Relaxed crystal structures

CoNiB (Fmmm), relaxed in r2SCAN:
{"group": "Fmmm", "cell": {"a": 6.925, "b": 7.092, "c": 4.196}, "sites": [["Co", "8g", 0.169, 0, 0], ["Ni", "8h", 0, 0.3329, 0], ["B", "8f", 0.25, 0.25, 0.25]]}

FeCo2B3 (Cmcm), relaxed in r2SCAN:
{"group": "Cmcm", "cell": {"a": 2.819, "b": 7.265, "c": 9.053}, "sites": [["Fe", "4c", 0, 0.1406, 0.25], ["Co", "8f", 0, 0.1392, 0.5806], ["B", "4c", 0, 0.4272, 0.25], ["B", "8f", 0, 0.4276, 0.5844]]}

Co2NiB (Pnma), relaxed in r2SCAN:
{"group": "Pnma", "cell": {"a": 5.215, "b": 6.578, "c": 4.321}, "sites": [["Co", "8d", 0.1832, 0.0602, 0.351], ["Ni", "4c", 0.0288, 0.25, 0.8686], ["B", "4c", 0.884, 0.25, 0.4382]]}

Co3NiB2 (Pma2), relaxed in r2SCAN:
{"group": "Pma2", "cell": {"a": 4.187, "b": 4.961, "c": 4.96}, "sites": [["Co", "2c", 0.25, 0.8274, 0.331], ["Co", "2c", 0.25, 0.3359, 0.1635], ["Co", "2c", 0.25, 0.6603, 0.8387], ["Ni", "2c", 0.25, 0.166, 0.6698], ["B", "2a", 0, 0, 0.0045], ["B", "2b", 0, 0.5, 0.4994]]}

Co7ZnB4 (Amm2), relaxed in r2SCAN:
{"group": "Amm2", "cell": {"a": 4.231, "b": 7.06, "c": 7.049}, "sites": [["Co", "2a", 0, 0, 0.828], ["Co", "2b", 0.5, 0, 0.6695], ["Co", "2b", 0.5, 0, 0.3474], ["Co", "4d", 0, 0.3328, 0.0036], ["Co", "4e", 0.5, 0.17, 0.0171], ["Zn", "2a", 0, 0, 0.1661], ["B", "8f", 0.2705, 0.261, 0.2656]]}

Co6NiCuB4 (Pm), relaxed in r2SCAN:
{"group": "Pm", "cell": {"a": 4.981, "b": 4.192, "c": 4.982, "beta": 89.89}, "sites": [["Co", "1a", 0.826, 0, 0.331], ["Co", "1a", 0.3392, 0, 0.1589], ["Co", "1a", 0.6614, 0, 0.8354], ["Ni", "1a", 0.1633, 0, 0.6697], ["Co", "1b", 0.1797, 0.5, 0.3215], ["Co", "1b", 0.6694, 0.5, 0.16], ["Co", "1b", 0.3436, 0.5, 0.8308], ["Cu", "1b", 0.8418, 0.5, 0.6617], ["B", "2c", 0.0042, 0.2424, 0.0094], ["B", "2c", 0.4941, 0.2428, 0.4936]]}

FeCo4Ni2CuB4 (Pm), relaxed in r2SCAN:
{"group": "Pm", "cell": {"a": 5.011, "b": 4.195, "c": 5.01, "beta": 90.31}, "sites": [["Fe", "1b", 0.175, 0.5, 0.325], ["Co", "1a", 0.8346, 0, 0.3199], ["Co", "1a", 0.669, 0, 0.8233], ["Co", "1b", 0.6754, 0.5, 0.1545], ["Co", "1b", 0.3353, 0.5, 0.8155], ["Ni", "1a", 0.3373, 0, 0.1518], ["Ni", "1a", 0.1675, 0, 0.6574], ["Cu", "1b", 0.8371, 0.5, 0.6537], ["B", "2c", 0.0036, 0.2378, -0.0073], ["B", "2c", 0.5035, 0.2316, 0.4854]]}

Co7ZnB4 (Cmmm), relaxed in r2SCAN:
{"group": "Cmmm", "cell": {"a": 7.031, "b": 7.082, "c": 8.466}, "sites": [["Co", "4i", 0, 0.3302, 0], ["Co", "8o", 0.3381, 0, 0.2522], ["Co", "8n", 0, 0.1692, 0.2534], ["Co", "4h", 0.1696, 0, 0.5], ["Co", "4j", 0, 0.3374, 0.5], ["Zn", "4g", 0.1704, 0, 0], ["B", "8m", 0.25, 0.25, 0.1474], ["B", "8m", 0.25, 0.25, 0.3776]]}

Co7ZnB4 (Pmm2), relaxed in r2SCAN:
{"group": "Pmm2", "cell": {"a": 2.793, "b": 3.021, "c": 12.819}, "sites": [["Co", "1a", 0, 0, 0], ["Co", "1b", 0, 0.5, 0.1573], ["Co", "1c", 0.5, 0, 0.2831], ["Co", "1d", 0.5, 0.5, 0.4417], ["Co", "1a", 0, 0, 0.5598], ["Co", "1a", 0, 0, 0.7876], ["Co", "1d", 0.5, 0.5, 0.8794], ["Zn", "1d", 0.5, 0.5, 0.6688], ["B", "1d", 0.5, 0.5, 0.0405], ["B", "1c", 0.5, 0, 0.1221], ["B", "1b", 0, 0.5, 0.3184], ["B", "1a", 0, 0, 0.4008]]}

Co7ZnB4 (Amm2), relaxed in r2SCAN:
{"group": "Amm2", "cell": {"a": 7.078, "b": 4.27, "c": 6.965}, "sites": [["Co", "2a", 0, 0, 0.831], ["Co", "2b", 0.5, 0, 0.6729], ["Co", "2b", 0.5, 0, 0.3359], ["Co", "4c", 0.3347, 0, 0.0154], ["Co", "4c", 0.1733, 0, 0.4983], ["Zn", "2a", 0, 0, 0.1657], ["B", "8f", 0.2561, 0.2801, 0.2606]]}
